Relaxed point defects in HgZn3Te4 (I-42m)

Each is one defect in a periodic cell, named by the atoms that it adds and removes. Nearby atoms may have rearranged, and its site needn't be the most stable one. Unless it was free, the lattice is the bulk crystal's, which may come from another functional.

One Te vacancy (Hg6Te23Zn18, charge +2), relaxed in r2SCAN:
47
Lattice="3.1155 -9.3465 -6.2054 3.1155 9.3465 -6.2054 9.3465 -3.1155 6.2054" pbc="T T T"
Zn 6.253 -3.136 -9.363
Zn 9.694 -0.403 -8.935
Zn 5.839 3.46 -8.938
Te 4.707 -4.703 -7.859
Te 7.673 -1.509 -7.806
Te 4.727 1.438 -7.818
Zn 6.589 -5.872 -6.579
Hg 9.361 -3.151 -6.178
Hg 3.141 -3.025 -6.197
Zn 6.258 0.032 -6.186
Zn 12.428 -0.013 -6.179
Zn 6.225 6.207 -6.175
Hg 9.342 3.101 -6.12
Te 13.919 -4.76 -4.561
Te 10.962 -1.479 -4.585
Te 4.76 -1.444 -4.589
Te 7.721 1.472 -4.57
Te 4.762 4.727 -4.592
Te 7.687 -4.784 -4.54
Zn 9.388 -6.272 -3.132
Zn 6.206 -3.084 -3.126
Zn 12.411 -3.111 -3.123
Zn 3.097 0.035 -3.149
Zn 9.344 -0.009 -3.088
Zn 6.26 3.113 -3.108
Te 10.8 -10.767 -1.651
Te 7.871 -7.832 -1.599
Te 4.634 -4.592 -1.59
Te 10.811 -4.609 -1.636
Te 1.693 -1.657 -1.647
Te 7.862 -1.654 -1.634
Te 4.641 1.589 -1.641
Te 10.833 1.639 -1.631
Te 7.875 4.596 -1.618
Hg 12.118 5.894 -0.372
Zn 9.333 -3.13 -0.031
Hg 6.324 0.012 0.007
Hg 12.433 0.016 0.01
Zn 9.35 3.102 -0.019
Te 10.817 -7.829 1.562
Te 7.879 -4.585 1.616
Te 4.639 -1.65 1.57
Te 10.813 -1.649 1.583
Te 7.9 1.633 1.612
Zn 9.336 -6.229 3.081
Zn 6.235 -3.134 3.084
Zn 9.38 -0.023 3.053

One Te vacancy (Hg6Te23Zn18, charge -2), relaxed in r2SCAN:
47
Lattice="3.1155 -9.3465 -6.2054 3.1155 9.3465 -6.2054 9.3465 -3.1155 6.2054" pbc="T T T"
Zn 6.131 -3.016 -9.448
Zn 6.638 2.582 -9.161
Zn 8.419 0.844 -9.046
Te 4.689 -4.711 -7.99
Te 7.655 -1.498 -7.853
Te 4.639 1.398 -7.774
Zn 6.263 -6.222 -6.551
Hg 9.315 -3.161 -6.244
Zn 6.137 -0.111 -6.204
Hg 4.502 -7.978 -5.669
Te 14.082 -4.552 -4.791
Te 7.592 -4.89 -4.674
Te 7.718 1.43 -4.667
Te 4.673 -1.574 -4.578
Te 10.96 -1.553 -4.588
Te 4.75 4.771 -4.62
Zn 12.478 -3.284 -3.15
Zn 6.271 3.107 -3.196
Zn 9.266 -6.342 -3.142
Zn 6.173 -3.22 -3.123
Zn 3.009 -0.116 -3.076
Zn 9.331 -0.032 -3.124
Te 4.665 1.555 -1.767
Te 7.785 -7.977 -1.671
Te 7.832 -1.705 -1.66
Te 10.822 1.625 -1.65
Te 7.878 4.593 -1.674
Te 4.574 -4.651 -1.587
Te 10.773 -4.707 -1.646
Te 10.927 -10.942 -1.523
Te 1.527 -1.556 -1.478
Zn 9.391 -9.428 -0.039
Hg 12.37 -6.38 0.035
Hg 6.355 -6.202 -0.018
Zn 9.318 -3.186 -0.02
Zn 3.146 -3.032 -0.034
Hg 6.159 -0.123 0.045
Hg 12.415 0.002 0.036
Zn 9.42 3.194 0.012
Te 7.853 1.636 1.526
Te 10.772 -1.676 1.606
Te 10.966 -8.131 1.714
Te 7.917 -4.634 1.687
Te 4.469 -1.549 1.691
Zn 9.532 -6.305 3.149
Zn 6.231 -2.986 3.081
Zn 9.197 -0.063 3.088

One Te vacancy (Hg6Te23Zn18, charge +1, atomic moments summing to 0.5 μB), relaxed in r2SCAN:
47
Lattice="3.1155 -9.3465 -6.2054 3.1155 9.3465 -6.2054 9.3465 -3.1155 6.2054" pbc="T T T"
Zn 6.18 -3.115 -9.379
Zn 9.655 -0.428 -8.996
Zn 5.818 3.399 -9.018
Te 4.682 -4.745 -7.897
Te 7.662 -1.528 -7.803
Te 4.695 1.433 -7.808
Zn 6.522 -5.957 -6.593
Zn 6.178 6.215 -6.267
Hg 3.128 -3.075 -6.229
Zn 12.445 -0.066 -6.244
Zn 6.258 0.037 -6.198
Hg 9.334 3.081 -6.187
Hg 9.346 -3.155 -6.147
Hg 3.473 -8.988 -5.92
Te 7.644 -4.824 -4.57
Te 14.018 -4.668 -4.642
Te 4.748 -1.469 -4.625
Te 10.973 -1.489 -4.58
Te 7.725 1.47 -4.578
Te 4.757 4.752 -4.594
Zn 9.367 -6.293 -3.148
Zn 12.45 -3.183 -3.149
Zn 6.178 -3.106 -3.141
Zn 3.057 -0.064 -3.139
Zn 9.351 -0.015 -3.086
Zn 6.254 3.124 -3.125
Te 10.794 -4.629 -1.654
Te 4.627 1.562 -1.691
Te 10.845 -10.868 -1.59
Te 7.851 -7.877 -1.635
Te 4.594 -4.634 -1.636
Te 7.839 -1.668 -1.648
Te 1.598 -1.603 -1.592
Te 10.829 1.634 -1.624
Te 7.858 4.599 -1.618
Zn 9.319 -3.148 -0.038
Hg 6.309 0.029 0.006
Zn 9.416 3.183 -0.014
Hg 12.411 0.01 0.06
Te 10.769 -7.835 1.543
Te 4.63 -1.68 1.533
Te 7.849 -4.607 1.598
Te 10.781 -1.676 1.6
Te 7.916 1.66 1.582
Zn 9.332 -6.202 3.109
Zn 6.245 -3.128 3.104
Zn 9.272 -0.069 3.075

One Te vacancy (Hg6Te23Zn18, charge -1, atomic moments summing to 0.6 μB), relaxed in r2SCAN:
47
Lattice="3.1155 -9.3465 -6.2054 3.1155 9.3465 -6.2054 9.3465 -3.1155 6.2054" pbc="T T T"
Zn 6.154 -3.051 -9.453
Zn 6.412 2.783 -9.224
Zn 8.459 0.783 -9.081
Te 4.697 -4.741 -7.968
Te 7.631 -1.472 -7.865
Te 4.661 1.385 -7.799
Zn 6.274 -6.215 -6.514
Hg 9.358 -3.136 -6.288
Zn 12.47 -0.102 -6.276
Zn 6.137 -0.095 -6.18
Hg 4.372 -8.01 -5.498
Te 14.115 -4.579 -4.795
Te 7.61 -4.847 -4.697
Te 4.671 -1.573 -4.582
Te 10.958 -1.537 -4.598
Te 7.702 1.428 -4.64
Te 4.766 4.743 -4.611
Zn 9.27 -6.316 -3.178
Zn 12.498 -3.285 -3.2
Zn 6.251 3.087 -3.155
Zn 6.185 -3.212 -3.136
Zn 3.015 -0.117 -3.076
Zn 9.326 -0.034 -3.114
Te 7.749 -7.943 -1.724
Te 10.794 -4.701 -1.683
Te 7.839 -1.713 -1.664
Te 4.639 1.525 -1.707
Te 10.826 1.621 -1.652
Te 7.89 4.573 -1.67
Te 4.597 -4.692 -1.617
Te 10.963 -10.926 -1.502
Te 1.557 -1.543 -1.442
Zn 9.338 -3.194 -0.052
Hg 12.392 -6.348 -0.001
Hg 6.339 -6.234 0.03
Zn 3.156 -3.065 -0.02
Hg 12.416 0.013 0.039
Zn 9.431 3.181 0.016
Hg 6.192 -0.154 0.071
Te 7.864 1.632 1.532
Te 10.787 -1.69 1.589
Te 10.914 -8.07 1.667
Te 7.931 -4.633 1.671
Te 4.496 -1.594 1.709
Zn 6.265 -3.02 3.107
Zn 9.223 -0.067 3.07
Zn 9.506 -6.258 3.185

One Zn vacancy (Hg6Te24Zn17, charge -2), relaxed in r2SCAN:
47
Lattice="3.1155 -9.3465 -6.2054 3.1155 9.3465 -6.2054 9.3465 -3.1155 6.2054" pbc="T T T"
Zn 6.228 -3.134 -9.307
Te 4.844 1.519 -7.94
Te 4.74 -4.746 -7.796
Te 7.706 -1.473 -7.837
Zn 6.139 0.025 -6.255
Hg 3.211 2.994 -6.284
Zn 6.188 -6.313 -6.171
Hg 9.329 -3.089 -6.182
Hg 3.248 -9.274 -6.125
Te 7.694 -4.75 -4.59
Te 13.954 -4.74 -4.589
Te 4.752 -1.495 -4.595
Te 10.998 -1.479 -4.583
Te 7.716 1.479 -4.635
Te 4.753 4.748 -4.613
Te 4.707 -7.618 -4.486
Zn 6.202 -9.306 -3.185
Zn 9.324 -6.229 -3.093
Zn 3.116 -0.026 -3.105
Zn 9.358 0.027 -3.125
Zn 6.25 3.109 -3.141
Zn 6.186 -3.142 -3.023
Zn 12.502 -3.101 -3.026
Te 4.494 -4.65 -1.744
Te 10.825 -10.82 -1.578
Te 7.836 -7.86 -1.617
Te 10.823 -4.604 -1.607
Te 1.624 -1.64 -1.616
Te 7.883 -1.625 -1.626
Te 4.604 1.64 -1.633
Te 10.847 1.629 -1.61
Te 7.864 4.595 -1.612
Hg 6.15 -6.098 -0.092
Zn 3.19 -3.162 -0.067
Zn 9.361 -9.246 0.035
Zn 9.347 -3.115 0.012
Hg 6.231 -0.003 0.005
Zn 9.376 3.118 -0.002
Hg 12.345 -6.305 0.108
Te 7.853 -4.592 1.62
Te 4.595 -1.649 1.614
Te 10.829 -1.623 1.625
Te 7.871 1.648 1.621
Te 10.86 -7.964 1.726
Zn 9.38 -6.269 3.028
Zn 6.247 -3.099 3.117
Zn 9.341 -0.002 3.132

One interstitial Te atom (Hg6Te25Zn18, charge -2), loosely relaxed in r2SCAN:
49
Lattice="3.1155 -9.3465 -6.2054 3.1155 9.3465 -6.2054 9.3465 -3.1155 6.2054" pbc="T T T"
Zn 6.268 -3.165 -9.428
Zn 9.338 -0.01 -9.297
Te 7.637 -1.495 -7.894
Te 4.626 1.601 -7.831
Te 4.836 -4.708 -7.716
Hg 9.256 -3.323 -6.505
Zn 5.99 -0.094 -6.367
Hg 15.29 -3.104 -6.21
Zn 6.234 -6.29 -6.144
Hg 9.296 3.126 -6.077
Zn 6.259 6.148 -6.112
Hg 3.771 2.991 -5.695
Te 10.82 -1.563 -4.871
Te 7.56 1.292 -4.814
Te 4.723 -7.782 -4.607
Te 7.69 -4.75 -4.576
Te 4.655 -1.512 -4.55
Te 10.881 -7.631 -4.466
Te 13.788 -4.195 -4.114
Te 5.383 4.654 -4.128
Zn 9.218 -0.196 -3.472
Zn 3.134 -6.249 -3.15
Zn 6.186 -3.14 -3.106
Zn 12.324 2.927 -3.12
Zn 9.226 -6.218 -2.996
Zn 12.04 -2.757 -2.958
Zn 9.37 6.211 -2.991
Zn 2.959 -0.189 -2.924
Zn 6.549 2.717 -2.894
Te 10.341 1.627 -2.186
Te 10.9 -10.75 -1.769
Te 7.835 -1.636 -1.676
Te 7.788 -7.87 -1.553
Te 4.574 -4.623 -1.623
Te 10.735 -4.579 -1.541
Te 1.463 -1.813 -1.456
Te 4.566 1.512 -1.55
Te 8.049 4.434 -1.487
Zn 9.373 -9.46 -0.109
Hg 12.403 -6.287 0.027
Zn 9.285 -3.052 0.027
Hg 6.301 -0.02 0.074
Zn 9.313 3.524 0.568
Te 11.573 2.201 0.699
Te 10.776 -7.954 1.587
Te 7.861 -4.552 1.622
Te 10.926 -1.742 1.653
Te 4.637 -1.649 1.671
Zn 10.109 0.646 2.406

One interstitial Te atom (Hg6Te25Zn18, charge -1, atomic moments summing to 0.6 μB), loosely relaxed in r2SCAN:
49
Lattice="3.1155 -9.3465 -6.2054 3.1155 9.3465 -6.2054 9.3465 -3.1155 6.2054" pbc="T T T"
Zn 6.186 -3.148 -9.473
Zn 9.335 -0.009 -9.286
Te 7.643 -1.5 -7.878
Te 4.816 -4.711 -7.798
Te 4.723 1.555 -7.834
Hg 9.245 -3.204 -6.357
Zn 6.082 -0.091 -6.301
Zn 12.479 -0.107 -6.278
Zn 6.217 -6.266 -6.173
Hg 15.362 -3.057 -6.248
Hg 9.308 3.129 -6.074
Zn 6.249 6.15 -6.114
Hg 3.721 2.786 -5.663
Te 10.897 -1.554 -4.727
Te 7.577 1.351 -4.712
Te 4.733 -7.761 -4.602
Te 7.676 -4.761 -4.566
Te 10.842 -7.648 -4.46
Te 4.69 -1.523 -4.545
Te 13.845 -4.335 -4.238
Te 5.18 4.68 -4.205
Zn 9.221 -0.213 -3.337
Zn 3.163 -6.22 -3.135
Zn 6.206 -3.144 -3.086
Zn 9.209 -6.229 -2.981
Zn 9.375 6.247 -2.981
Zn 12.191 -2.874 -2.914
Zn 3.03 -0.208 -2.903
Zn 6.462 2.845 -2.868
Te 10.332 1.855 -2.336
Te 10.892 -10.72 -1.75
Te 4.59 -4.613 -1.595
Te 7.832 -1.638 -1.617
Te 7.782 -7.882 -1.526
Te 10.766 -4.615 -1.549
Te 1.499 -1.793 -1.459
Te 4.565 1.533 -1.54
Te 7.953 4.548 -1.482
Hg 12.446 -6.288 0.016
Zn 9.327 -3.079 -0.004
Hg 6.253 -0.027 0.089
Te 11.411 1.969 0.428
Zn 9.209 3.477 0.498
Te 10.817 -7.946 1.581
Te 7.863 -4.508 1.604
Te 10.916 -1.813 1.699
Te 4.612 -1.661 1.679
Zn 10.042 0.575 2.371
Zn 9.34 -6.299 2.999

One interstitial Hg atom (Hg7Te24Zn18, charge +2), loosely relaxed in r2SCAN:
49
Lattice="3.1155 -9.3465 -6.2054 3.1155 9.3465 -6.2054 9.3465 -3.1155 6.2054" pbc="T T T"
Hg 6.244 -0.043 -12.344
Zn 6.267 -3.13 -9.273
Zn 6.227 3.08 -9.287
Zn 9.276 -0.017 -9.161
Te 4.776 1.459 -7.79
Te 4.848 -4.743 -7.697
Te 7.686 -1.519 -7.727
Zn 6.223 -0.01 -6.164
Hg 3.177 3.107 -6.205
Hg 9.359 3.105 -6.173
Hg 3.125 -3.153 -6.128
Hg 9.374 -3.094 -6.148
Zn 6.214 -6.243 -6.024
Te 7.805 -4.822 -4.559
Te 11.06 -1.507 -4.592
Te 7.726 1.463 -4.569
Te 4.778 4.802 -4.624
Te 4.751 -7.773 -4.52
Te 13.951 -4.781 -4.535
Te 4.766 -1.492 -4.547
Te 11.245 -7.509 -4.327
Zn 6.222 -3.247 -3.187
Zn 3.018 -0.033 -3.193
Zn 9.453 0.007 -3.178
Zn 6.274 3.184 -3.185
Zn 12.489 -3.125 -3.052
Zn 12.477 3.077 -3.099
Zn 9.372 6.107 -2.977
Zn 9.368 -6.152 -2.909
Te 8.066 -1.856 -1.772
Te 4.411 1.805 -1.765
Te 10.854 -10.867 -1.578
Te 7.882 -7.887 -1.571
Te 4.635 -4.649 -1.629
Te 1.608 -1.619 -1.638
Te 10.864 1.595 -1.615
Te 10.874 -4.548 -1.488
Te 7.838 4.539 -1.546
Hg 6.213 -0.052 -1.379
Zn 3.086 -3.164 -0.161
Zn 9.454 3.133 -0.071
Zn 9.389 -9.362 0.008
Zn 9.374 -3.165 0.166
Hg 6.307 -0.013 1.529
Te 10.841 -7.899 1.643
Te 10.806 -1.567 1.617
Te 7.85 -4.633 1.669
Te 4.423 -1.845 1.79
Zn 9.484 -0.036 3.301

One interstitial Hg atom (Hg7Te24Zn18, charge +1, atomic moments summing to 0.6 μB), relaxed in r2SCAN:
49
Lattice="3.1155 -9.3465 -6.2054 3.1155 9.3465 -6.2054 9.3465 -3.1155 6.2054" pbc="T T T"
Hg 6.244 -0.042 -12.324
Zn 6.27 -3.144 -9.258
Zn 6.231 3.092 -9.288
Zn 9.27 -0.014 -9.146
Te 4.773 1.462 -7.791
Te 4.86 -4.757 -7.679
Te 7.67 -1.512 -7.702
Hg 3.133 -3.143 -6.19
Hg 3.16 3.103 -6.19
Hg 9.354 3.105 -6.168
Zn 6.26 -6.292 -6.068
Hg 9.379 -3.109 -6.143
Zn 6.196 -0.012 -6.134
Te 7.793 -4.844 -4.576
Te 11.088 -1.493 -4.62
Te 7.718 1.472 -4.562
Te 4.766 4.805 -4.64
Te 4.767 -7.763 -4.517
Te 13.965 -4.782 -4.522
Te 4.743 -1.503 -4.533
Te 11.261 -7.505 -4.235
Zn 6.227 -3.248 -3.191
Zn 3.007 -0.023 -3.197
Zn 9.462 0.006 -3.189
Zn 6.264 3.2 -3.174
Zn 12.48 -3.128 -3.057
Zn 12.478 3.092 -3.084
Zn 9.361 -6.151 -2.912
Zn 9.382 6.105 -2.949
Te 8.138 -1.918 -1.897
Te 4.344 1.87 -1.879
Te 10.882 -10.87 -1.577
Te 7.884 -7.885 -1.56
Te 4.627 -4.627 -1.615
Te 1.622 -1.612 -1.619
Te 10.852 1.603 -1.608
Te 10.865 -4.543 -1.487
Te 7.856 4.512 -1.518
Hg 6.201 -0.065 -1.347
Zn 3.117 -3.12 -0.103
Zn 9.431 -9.352 -0.001
Zn 9.422 3.086 0.002
Zn 9.324 -3.129 0.106
Hg 6.299 -0.021 1.378
Te 10.851 -7.876 1.65
Te 10.777 -1.586 1.59
Te 7.852 -4.617 1.667
Te 4.394 -1.876 1.898
Zn 9.507 -0.043 3.298

One interstitial Zn atom (Hg6Te24Zn19, charge +2), relaxed in r2SCAN:
49
Lattice="3.1155 -9.3465 -6.2054 3.1155 9.3465 -6.2054 9.3465 -3.1155 6.2054" pbc="T T T"
Zn 6.207 3.063 -9.354
Zn 6.25 -3.149 -9.347
Zn 9.274 -0.025 -9.314
Te 4.768 1.46 -7.851
Te 4.793 -4.74 -7.82
Te 7.706 -1.521 -7.844
Zn 6.157 6.117 -6.373
Zn 6.226 -0.033 -6.259
Zn 6.275 -6.227 -6.244
Hg 3.158 -3.12 -6.189
Hg 9.361 -3.116 -6.21
Zn 12.482 -0.016 -6.176
Hg 3.172 3.095 -6.208
Hg 9.149 3.298 -6.012
Hg 3.346 9.082 -5.998
Te 4.786 -7.695 -4.625
Te 7.725 -4.756 -4.613
Te 13.902 -4.796 -4.588
Te 4.78 -1.482 -4.603
Te 10.997 -1.502 -4.61
Te 7.712 1.41 -4.61
Te 4.795 4.744 -4.615
Zn 9.358 -9.366 -3.25
Zn 6.259 3.072 -3.152
Zn 9.362 -6.139 -3.097
Zn 6.261 -3.107 -3.146
Zn 12.463 -3.107 -3.106
Zn 3.159 0.006 -3.148
Zn 9.371 -0.036 -3.129
Zn 12.469 3.048 -3.136
Zn 9.361 6.124 -3.121
Te 4.615 -4.626 -1.713
Te 1.651 -1.651 -1.712
Te 10.866 1.575 -1.652
Te 10.869 -10.874 -1.623
Te 7.853 -7.859 -1.619
Te 10.878 -4.605 -1.611
Te 7.906 -1.674 -1.639
Te 4.608 1.637 -1.649
Te 7.848 4.567 -1.647
Zn 9.453 3.159 -0.16
Hg 6.275 -0.001 -0.149
Zn 9.4 -3.123 -0.029
Te 10.856 -7.878 1.587
Te 7.931 -4.605 1.594
Te 4.584 -1.68 1.578
Te 10.86 -1.644 1.591
Te 7.915 1.653 1.619
Zn 9.474 -0.012 3.112

Hg in place of one Te atom (Hg7Te23Zn18, charge -2), relaxed in r2SCAN:
48
Lattice="3.1155 -9.3465 -6.2054 3.1155 9.3465 -6.2054 9.3465 -3.1155 6.2054" pbc="T T T"
Zn 6.205 -2.997 -9.485
Zn 6.105 2.906 -9.355
Zn 9.398 -0.119 -9.046
Te 4.677 -4.636 -8.057
Te 7.719 -1.637 -7.735
Te 4.694 1.373 -7.728
Zn 5.83 -6.409 -6.522
Zn 6.262 -0.085 -6.18
Hg 3.108 3.1 -6.156
Hg 9.339 -3.252 -6.036
Hg 2.845 -7.808 -5.37
Te 14.067 -4.576 -4.793
Te 7.598 -4.934 -4.671
Te 4.745 -1.544 -4.579
Te 11.063 -1.521 -4.583
Te 7.77 1.433 -4.617
Te 4.786 4.76 -4.632
Hg 5.495 -7.785 -4.46
Zn 6.253 -3.24 -3.16
Zn 6.276 3.096 -3.168
Zn 9.318 6.195 -3.163
Zn 9.292 -6.286 -3.137
Zn 12.515 -3.251 -3.148
Zn 3.068 -0.103 -3.073
Zn 9.406 -0.045 -3.11
Te 4.595 1.651 -1.765
Te 10.85 -10.856 -1.727
Te 4.569 -4.754 -1.718
Te 10.79 -4.632 -1.664
Te 7.823 -1.661 -1.66
Te 10.858 1.633 -1.623
Te 7.869 4.585 -1.64
Te 8.012 -7.952 -1.502
Te 1.54 -1.441 -1.42
Zn 3.085 -3.124 -0.152
Hg 6.286 -6.281 -0.063
Hg 12.448 -6.26 -0.03
Zn 9.321 -3.127 -0.048
Hg 6.116 0.007 -0.031
Zn 9.421 3.177 -0.002
Zn 9.527 -9.376 0.063
Te 7.832 1.673 1.501
Te 7.873 -4.616 1.597
Te 4.557 -1.703 1.588
Te 10.792 -1.673 1.594
Te 10.818 -7.751 1.734
Zn 9.26 0.022 2.989
Zn 9.416 -6.071 3.236

Hg in place of one Te atom (Hg7Te23Zn18, charge -4), loosely relaxed in r2SCAN:
48
Lattice="3.1155 -9.3465 -6.2054 3.1155 9.3465 -6.2054 9.3465 -3.1155 6.2054" pbc="T T T"
Zn 6.136 -2.992 -9.374
Zn 9.438 -0.113 -9.279
Te 4.703 -4.719 -7.935
Te 7.777 -1.623 -7.774
Te 4.814 1.539 -7.848
Zn 6.317 -0.015 -6.309
Zn 5.599 -6.697 -6.244
Hg 3.135 3.019 -6.197
Zn 6.175 6.327 -6.142
Hg 3.773 -8.72 -5.982
Hg 9.186 -3.31 -5.818
Te 14.04 -4.552 -4.754
Te 4.804 -1.48 -4.66
Te 7.359 -5.116 -4.627
Te 11.082 -1.424 -4.568
Te 7.757 1.471 -4.622
Te 4.712 4.78 -4.562
Hg 5.056 -7.508 -3.822
Zn 3.178 -6.065 -3.208
Zn 6.228 -3.219 -3.151
Zn 9.231 -6.267 -3.128
Zn 12.55 -3.1 -3.138
Zn 3.134 -0.073 -3.129
Zn 9.426 0.022 -3.122
Zn 6.239 3.098 -3.117
Zn 9.382 6.194 -3.074
Te 10.81 -4.583 -1.717
Te 7.879 -1.652 -1.711
Te 4.535 1.654 -1.672
Te 10.841 -10.865 -1.62
Te 1.616 -1.614 -1.627
Te 10.837 1.668 -1.579
Te 7.824 4.62 -1.614
Te 8 -7.944 -1.492
Te 4.564 -4.457 -1.494
Hg 6.255 -6.238 -0.125
Hg 12.457 -6.219 -0.076
Zn 9.359 -3.111 -0.056
Hg 6.178 -0.006 -0.085
Zn 9.366 3.23 0.022
Zn 9.517 -9.349 0.065
Te 7.815 1.683 1.539
Te 10.829 -7.727 1.649
Te 7.877 -4.585 1.569
Te 4.681 -1.686 1.64
Te 10.759 -1.649 1.643
Zn 9.332 -6.168 3.121
Zn 9.209 0.04 3.091

Hg in place of one Te atom (Hg7Te23Zn18, charge -1, atomic moments summing to 0.5 μB), relaxed in r2SCAN:
48
Lattice="3.1155 -9.3465 -6.2054 3.1155 9.3465 -6.2054 9.3465 -3.1155 6.2054" pbc="T T T"
Hg 5.831 1.202 -11.267
Zn 6.205 -3.087 -9.414
Zn 5.963 3.005 -9.36
Zn 9.445 -0.201 -9.224
Te 4.718 -4.719 -7.944
Te 7.693 -1.549 -7.81
Te 4.642 1.408 -7.71
Zn 6.302 -6.123 -6.432
Hg 3.136 -3.126 -6.233
Hg 9.422 -3.099 -6.181
Zn 6.25 -0.035 -6.189
Te 13.993 -4.703 -4.698
Hg 5.51 -7.73 -4.612
Te 7.74 -4.757 -4.648
Te 4.734 -1.502 -4.583
Te 11.074 -1.489 -4.582
Te 7.766 1.445 -4.618
Te 4.78 4.747 -4.632
Zn 9.331 -6.295 -3.151
Zn 6.202 -3.189 -3.155
Zn 6.271 3.098 -3.17
Zn 12.474 -3.251 -3.109
Zn 3.026 -0.104 -3.058
Zn 9.389 -0.051 -3.116
Te 4.544 -4.768 -1.77
Te 7.833 -1.672 -1.663
Te 4.623 1.618 -1.736
Te 7.874 4.585 -1.658
Te 10.886 -10.91 -1.616
Te 7.92 -7.935 -1.614
Te 10.779 -4.652 -1.64
Te 10.836 1.634 -1.642
Te 1.504 -1.468 -1.429
Zn 3.058 -3.15 -0.189
Hg 6.256 -6.263 -0.067
Zn 9.456 -9.359 -0.034
Zn 9.31 -3.142 -0.041
Hg 6.19 -0.009 -0.021
Zn 9.37 3.133 -0.027
Hg 12.389 0.014 0.08
Te 4.6 -1.752 1.521
Te 10.762 -7.75 1.633
Te 7.847 -4.62 1.585
Te 10.775 -1.684 1.611
Te 7.866 1.621 1.556
Zn 6.249 -3.116 3.077
Zn 9.276 -0.047 3.08
Zn 9.392 -6.093 3.198

Hg in place of one Te atom (Hg7Te23Zn18, charge -3, atomic moments summing to 0.6 μB), loosely relaxed in r2SCAN:
48
Lattice="3.1155 -9.3465 -6.2054 3.1155 9.3465 -6.2054 9.3465 -3.1155 6.2054" pbc="T T T"
Zn 6.146 -2.99 -9.383
Zn 9.348 -0.122 -9.23
Te 4.684 -4.71 -7.96
Te 4.81 1.542 -7.841
Te 7.753 -1.629 -7.736
Zn 5.635 -6.565 -6.252
Zn 6.294 -0.005 -6.277
Hg 3.926 -8.685 -6.199
Hg 3.14 3.057 -6.181
Zn 6.2 6.33 -6.12
Hg 9.207 -3.319 -5.892
Te 14.095 -4.522 -4.759
Te 4.786 -1.492 -4.654
Te 7.398 -5.08 -4.606
Te 11.036 -1.462 -4.565
Te 7.736 1.476 -4.6
Te 4.724 4.781 -4.562
Hg 4.968 -7.519 -3.859
Zn 9.248 -6.289 -3.112
Zn 3.171 -5.994 -3.101
Zn 6.221 -3.2 -3.141
Zn 12.555 -3.118 -3.144
Zn 3.128 -0.08 -3.131
Zn 9.404 0.018 -3.109
Zn 6.226 3.103 -3.097
Zn 9.365 6.209 -3.096
Te 10.808 -4.59 -1.715
Te 1.644 -1.683 -1.657
Te 7.864 -1.644 -1.688
Te 4.516 1.649 -1.66
Te 10.846 -10.883 -1.626
Te 10.84 1.652 -1.582
Te 7.842 4.613 -1.614
Te 7.961 -7.972 -1.514
Te 4.602 -4.461 -1.456
Hg 6.276 -6.265 -0.08
Hg 12.443 -6.23 -0.067
Zn 9.355 -3.117 -0.056
Hg 6.176 0.012 -0.07
Zn 9.477 -9.402 0.045
Zn 9.413 3.245 0.031
Te 7.838 1.689 1.535
Te 10.814 -7.782 1.626
Te 7.879 -4.588 1.58
Te 10.778 -1.655 1.625
Te 4.656 -1.632 1.663
Zn 9.327 -6.208 3.102
Zn 9.213 0.016 3.071

Zn in place of one Te atom (Hg6Te23Zn19, charge +2), relaxed in r2SCAN:
48
Lattice="3.1155 -9.3465 -6.2054 3.1155 9.3465 -6.2054 9.3465 -3.1155 6.2054" pbc="T T T"
Zn 6.259 -3.161 -9.315
Zn 9.55 -0.201 -9.088
Zn 6.048 3.287 -9.121
Te 4.715 -4.747 -7.81
Te 7.672 -1.462 -7.832
Te 4.749 1.468 -7.819
Zn 6.409 -6.05 -6.362
Hg 9.398 -3.079 -6.251
Hg 3.133 -3.031 -6.207
Zn 6.24 0.03 -6.182
Zn 12.45 -0.015 -6.173
Zn 6.191 6.212 -6.176
Hg 9.328 3.118 -6.107
Te 7.717 -4.732 -4.564
Te 4.76 -1.452 -4.582
Te 10.974 -1.471 -4.576
Te 7.704 1.473 -4.558
Te 4.751 4.72 -4.586
Te 13.932 -4.775 -4.539
Zn 5.166 -7.188 -4.126
Zn 9.382 -6.226 -3.112
Zn 6.226 -3.078 -3.106
Zn 12.448 -3.1 -3.106
Zn 3.117 0.034 -3.135
Zn 9.341 0 -3.087
Zn 6.225 3.103 -3.09
Zn 12.464 3.098 -3.109
Zn 9.318 6.233 -3.123
Te 10.796 -10.771 -1.654
Te 7.868 -7.812 -1.593
Te 4.631 -4.59 -1.6
Te 10.821 -4.58 -1.625
Te 1.683 -1.653 -1.649
Te 7.872 -1.643 -1.621
Te 4.601 1.598 -1.593
Te 10.823 1.645 -1.625
Te 7.868 4.587 -1.625
Hg 12.126 5.909 -0.34
Zn 9.332 -3.122 -0.01
Hg 6.312 0.009 0.002
Hg 12.429 0.027 0.001
Zn 9.341 3.11 0.001
Te 10.851 -7.848 1.571
Te 7.877 -4.584 1.634
Te 4.592 -1.617 1.568
Te 10.828 -1.643 1.592
Te 7.881 1.643 1.626
Zn 9.38 -0.012 3.057
